Relaxed crystal structures

KYTe2 (R-3m), relaxed in r2SCANh:
{"group": "R-3m", "cell": {"a": 4.489, "c": 24.5}, "sites": [["K", "3a", 0, 0, 0], ["Y", "3b", 0, 0, 0.5], ["Te", "6c", 0, 0, 0.2365]]}
